Relaxed structures from a DFT study of these cases:
- H2 adsorbed on hydroxylated monoclinic ZrO2(-111), with 4.5 bridging OH per nm², carrying the product of Mo(CO)6 → Mo(CO)5* + CO
- the reaction Mo(CO)5* + H2 → Mo(CO)5(H2) (which leaves the surface) on hydroxylated monoclinic ZrO2(-111), with 4.5 bridging OH per nm², carrying the product of Mo(CO)6 → Mo(CO)5* + CO
- the reaction Mo(CO)5* + H2 → Mo(CO)4(H2)* + CO on hydroxylated monoclinic ZrO2(-111), with 4.5 bridging OH per nm², carrying the product of Mo(CO)6 → Mo(CO)5* + CO

They can include metastable forms and reference structures, such as a clean host or a free molecule. Learned potentials proposed many of the starting structures, and made any amorphous part.

A slab (C5H14MoO83Zr36), relaxed in r2SCAN+rVV10 with the first 45 atoms held:
139
Lattice="11.9703 0 0 -4.9808 11.1149 0 0 0 30" pbc="T T F"
H 0.136 2.003 6.001
H 6.455 5.707 6.001
H 0.808 9.414 6
H 7.439 2.71 6.131
H 1.79 6.416 6.131
H -3.862 10.115 6.135
O -0.314 2.757 6.399
O 6.005 6.461 6.4
O 0.357 10.167 6.4
O 7.946 3.331 6.665
O 2.297 7.037 6.664
O -3.355 10.739 6.665
O 10.665 0.424 7.316
O 5.014 4.129 7.315
O -0.636 7.834 7.316
O 4.15 0.677 7.63
O 8.146 0.699 7.563
Zr 9.684 2.355 7.648
O -1.501 4.382 7.631
O 2.496 4.404 7.561
Zr 4.033 6.059 7.648
O -3.154 8.109 7.562
O 4.819 8.087 7.63
Zr -1.617 9.764 7.648
Zr 3.741 2.632 8.046
Zr -1.91 6.337 8.046
Zr 4.411 10.042 8.046
Zr 6.226 0.108 8.101
Zr 0.575 3.813 8.1
Zr 6.894 7.518 8.101
O 1.75 2.014 8.175
O 8.07 5.719 8.178
O 2.42 9.424 8.178
Zr 0.501 0.4 8.405
Zr 6.821 4.106 8.405
Zr 1.17 7.811 8.405
O 5.89 2.14 8.743
O 0.24 5.845 8.743
O 6.559 9.55 8.743
O -0.659 2.231 9.026
O 5.661 5.936 9.027
O 0.01 9.641 9.027
O 8.57 3.07 9.241
O 2.919 6.775 9.241
O -2.731 10.48 9.24
O 3.793 3.01 9.98
O -1.859 6.703 9.995
O 4.473 10.429 9.991
O 6.686 0.188 10.311
O 1.025 3.904 10.308
O 7.355 7.596 10.331
O 0.24 0.312 10.541
O 6.569 4.022 10.544
O 0.911 7.725 10.545
Zr 5.563 2.027 10.839
Zr -0.095 5.737 10.847
Zr 6.223 9.446 10.867
O 4.251 0.465 11.032
O -1.409 4.167 11.04
O 4.92 7.879 11.027
Zr -0.273 2.332 11.144
Zr 6.04 6.041 11.175
Zr 0.39 9.746 11.171
Zr 8.616 3.545 11.282
Zr 2.968 7.268 11.257
Zr -2.678 10.959 11.253
O 9.752 1.731 11.444
O 4.084 5.445 11.396
O -1.566 9.127 11.404
Zr 8.434 0.154 11.584
Zr 2.775 3.877 11.569
Zr -2.877 7.559 11.599
O 1.788 1.873 11.857
O 8.098 5.555 11.919
O 2.455 9.293 11.883
O 7.295 1.984 12.095
O 1.649 5.706 12.108
O -3.995 9.403 12.109
O 4.56 2.954 12.407
O -1.103 6.595 12.455
O 5.213 10.312 12.469
O -0.194 2.857 13.166
O 6.079 6.486 13.208
O 0.424 10.166 13.191
O 3.333 7.369 13.39
O -2.302 11.069 13.389
O 8.936 3.623 13.485
O 8.127 0.058 13.695
O 2.445 3.748 13.666
O -3.216 7.448 13.702
Zr 1.561 1.763 14.007
Zr 2.181 9.182 14.027
Zr 7.817 5.464 14.066
O 0.236 0.202 14.195
Zr 2.141 5.799 14.32
O 0.937 7.583 14.312
Zr -3.57 9.493 14.314
Zr 7.712 2.014 14.351
Zr 4.57 3.255 14.354
Zr -1.065 6.968 14.398
Zr 5.256 10.724 14.441
O 6.602 3.839 14.488
O 5.688 1.426 14.576
Zr -1.222 3.585 14.717
O 0.203 5.196 14.834
O 4.175 5.23 14.768
Zr 4.964 7.273 14.791
O -1.477 8.915 14.816
O 6.478 8.92 14.786
Zr -0.697 10.943 14.779
O 9.758 1.671 14.969
O -2.336 5.425 15.108
O 3.988 9.188 15.103
O 3.293 1.788 15.152
O 0.456 2.529 15.702
O 1.107 10.049 15.743
O 6.691 6.328 15.767
O 3.037 6.86 16.028
O -2.736 10.547 16
H 1.67 10.727 16.15
H 1.759 0.153 16.419
H 0.928 3.051 16.357
H 7.192 6.871 16.382
H 2.591 7.605 16.448
O 7.484 1.618 16.454
H 6.54 1.704 16.617
O 5.808 10.809 16.966
O -1.513 3.758 17.232
H 4.333 0.961 17.414
C 9.984 0.317 17.528
H 4.744 0.382 17.649
C 9.768 2.966 17.736
Mo 8.624 1.486 18.395
C 2.534 10.924 18.937
C 7.276 2.824 19.245
O 1.986 9.972 19.249
O 6.583 3.589 19.731
C 9.609 1.397 20.11
O 10.19 1.353 21.102

A slab (C5H12MoO83Zr36), relaxed in r2SCAN+rVV10 with the first 45 atoms held:
137
Lattice="11.9703 0 0 -4.9808 11.1149 0 0 0 30" pbc="T T F"
H 0.136 2.003 6.001
H 6.455 5.707 6.001
H 0.808 9.414 6
H 7.439 2.71 6.131
H 1.79 6.416 6.131
H -3.862 10.115 6.135
O -0.314 2.757 6.399
O 6.005 6.461 6.4
O 0.357 10.167 6.4
O 7.946 3.331 6.665
O 2.297 7.037 6.664
O -3.355 10.739 6.665
O 10.665 0.424 7.316
O 5.014 4.129 7.315
O -0.636 7.834 7.316
O 4.15 0.677 7.63
O 8.146 0.699 7.563
Zr 9.684 2.355 7.648
O -1.501 4.382 7.631
O 2.496 4.404 7.561
Zr 4.033 6.059 7.648
O -3.154 8.109 7.562
O 4.819 8.087 7.63
Zr -1.617 9.764 7.648
Zr 3.741 2.632 8.046
Zr -1.91 6.337 8.046
Zr 4.411 10.042 8.046
Zr 6.226 0.108 8.101
Zr 0.575 3.813 8.1
Zr 6.894 7.518 8.101
O 1.75 2.014 8.175
O 8.07 5.719 8.178
O 2.42 9.424 8.178
Zr 0.501 0.4 8.405
Zr 6.821 4.106 8.405
Zr 1.17 7.811 8.405
O 5.89 2.14 8.743
O 0.24 5.845 8.743
O 6.559 9.55 8.743
O -0.659 2.231 9.026
O 5.661 5.936 9.027
O 0.01 9.641 9.027
O 8.57 3.07 9.241
O 2.919 6.775 9.241
O -2.731 10.48 9.24
O 3.793 3.011 9.98
O -1.86 6.703 9.995
O 4.472 10.428 9.992
O 6.686 0.188 10.311
O 1.025 3.905 10.309
O 7.355 7.597 10.332
O 0.239 0.312 10.542
O 6.568 4.022 10.544
O 0.911 7.725 10.545
Zr 5.563 2.027 10.839
Zr -0.095 5.737 10.846
Zr 6.223 9.446 10.867
O 4.251 0.466 11.031
O -1.409 4.166 11.041
O 4.92 7.879 11.028
Zr -0.273 2.332 11.144
Zr 6.04 6.041 11.175
Zr 0.39 9.745 11.168
Zr 8.616 3.545 11.282
Zr 2.969 7.268 11.258
Zr -2.679 10.959 11.251
O 9.752 1.73 11.443
O 4.084 5.445 11.397
O -1.567 9.127 11.402
Zr 8.435 0.153 11.585
Zr 2.775 3.877 11.57
Zr -2.877 7.56 11.6
O 1.788 1.874 11.856
O 8.097 5.554 11.919
O 2.456 9.293 11.886
O 7.295 1.984 12.096
O 1.649 5.706 12.109
O -3.996 9.403 12.111
O 4.559 2.953 12.408
O -1.103 6.595 12.455
O 5.214 10.313 12.471
O -0.194 2.854 13.168
O 6.078 6.486 13.208
O 0.427 10.167 13.187
O 3.331 7.371 13.392
O -2.307 11.069 13.384
O 8.937 3.623 13.486
O 8.127 0.059 13.697
O 2.445 3.748 13.667
O -3.219 7.447 13.702
Zr 1.561 1.764 14.007
Zr 2.179 9.184 14.03
Zr 7.816 5.465 14.066
O 0.239 0.2 14.204
Zr 2.142 5.8 14.321
O 0.937 7.585 14.318
Zr -3.569 9.493 14.315
Zr 7.714 2.016 14.352
Zr 4.57 3.254 14.356
Zr -1.066 6.966 14.397
Zr 5.257 10.724 14.444
O 6.602 3.839 14.487
O 5.691 1.428 14.58
Zr -1.221 3.585 14.719
O 0.203 5.195 14.83
O 4.175 5.231 14.767
Zr 4.964 7.273 14.792
O -1.478 8.914 14.802
O 6.479 8.919 14.789
Zr -0.699 10.943 14.766
O 9.758 1.67 14.97
O 3.296 1.783 15.15
O -2.336 5.425 15.109
O 3.987 9.189 15.105
O 0.459 2.531 15.701
O 1.092 10.062 15.749
O 6.69 6.326 15.767
O 3.039 6.859 16.029
O -2.709 10.549 16.001
H 1.655 10.74 16.154
H 1.798 0.161 16.421
H 0.929 3.044 16.364
H 7.191 6.866 16.386
O 7.486 1.63 16.459
H 2.593 7.602 16.452
H 6.543 1.733 16.62
O 5.806 10.811 16.967
O -1.502 3.762 17.228
C 9.983 0.322 17.529
C 9.779 2.971 17.734
Mo 8.631 1.498 18.398
C 2.533 10.94 18.945
C 7.302 2.85 19.257
O 1.986 9.99 19.261
O 6.628 3.625 19.753
C 9.621 1.404 20.109
O 10.206 1.357 21.099
